Relaxed surfaces of ScS2H (R3m)

Miller indices refer to the conventional cell with roughly a = 3.7 Å, c = 19.6 Å. A slab's termination, or an adsorbate's site, needn't be the most stable one. Unless it was free, the lattice is the bulk crystal's, which may come from another functional.

A (0001) slab (2 H, 4 S and 2 Sc atoms), relaxed in r2SCAN with the first 4 atoms held:
8
Lattice="3.8081 0 0 -1.9041 3.2979 0 0 0 25.3031" pbc="T T F"
S 0 2.199 10.165
H 0 2.199 11.538
S 0 2.199 13.765
Sc 0 0 15.013
S 0 0 7.453
Sc 1.904 1.099 8.641
S 1.904 1.099 16.531
H 1.904 1.099 17.871

A (01-18) slab (7 H, 14 S and 7 Sc atoms), relaxed in r2SCAN with the first 10 atoms held:
28
Lattice="3.8081 0 0 0 10.8269 0 0 0 28.4798" pbc="T T F"
Sc 1.904 2.928 11.67
S 0 4.677 12.22
S 1.904 9.455 13.221
H 0 5.478 13.335
Sc 0 0.25 13.594
S 1.904 1.998 14.144
S 0 6.777 15.144
H 1.904 2.799 15.259
Sc 1.904 8.398 15.517
S 0 10.146 16.067
S 0 6.771 7.506
S 0 10.027 7.935
Sc 1.904 8.301 8.139
H 0 0.193 8.847
S 1.904 3.952 9.379
Sc 0 5.536 9.707
S 1.904 7.29 10.431
S 0 1.29 11.333
H 1.904 8.133 11.521
S 1.904 4.157 16.968
H 0 0.133 17.176
Sc 0 5.708 17.41
S 1.904 7.449 18.043
H 1.904 8.357 19.031
S 0 1.478 19.062
Sc 1.904 2.959 19.148
S 0 4.667 19.961
H 0 5.768 20.729

A (01-15) slab (6 H, 12 S and 6 Sc atoms), relaxed in r2SCAN with the first 8 atoms held:
24
Lattice="3.8081 0 0 1.9041 8.372 0 0 0 28.3733" pbc="T T F"
S 3.808 2.412 12.435
Sc 1.904 4.076 12.425
S 3.808 5.904 12.559
H 3.808 6.94 13.46
S 1.904 0.247 14.922
Sc 3.808 1.911 14.913
S 1.904 3.739 15.046
H 1.904 4.774 15.948
S 1.904 1.792 7.185
S 3.808 6.89 7.515
Sc 3.808 0.157 7.793
H 1.904 2.936 7.902
S 1.904 4.579 9.949
Sc 3.808 6.216 9.942
S 1.904 8.081 10.252
H 3.808 0.781 11.144
S 1.904 6.487 17.244
Sc 3.808 8.146 17.389
S 3.808 1.589 17.573
H 3.808 2.699 18.438
Sc 1.904 5.785 19.611
S 3.808 4.297 19.813
S 3.808 7.618 20.068
H 1.904 0.477 20.606
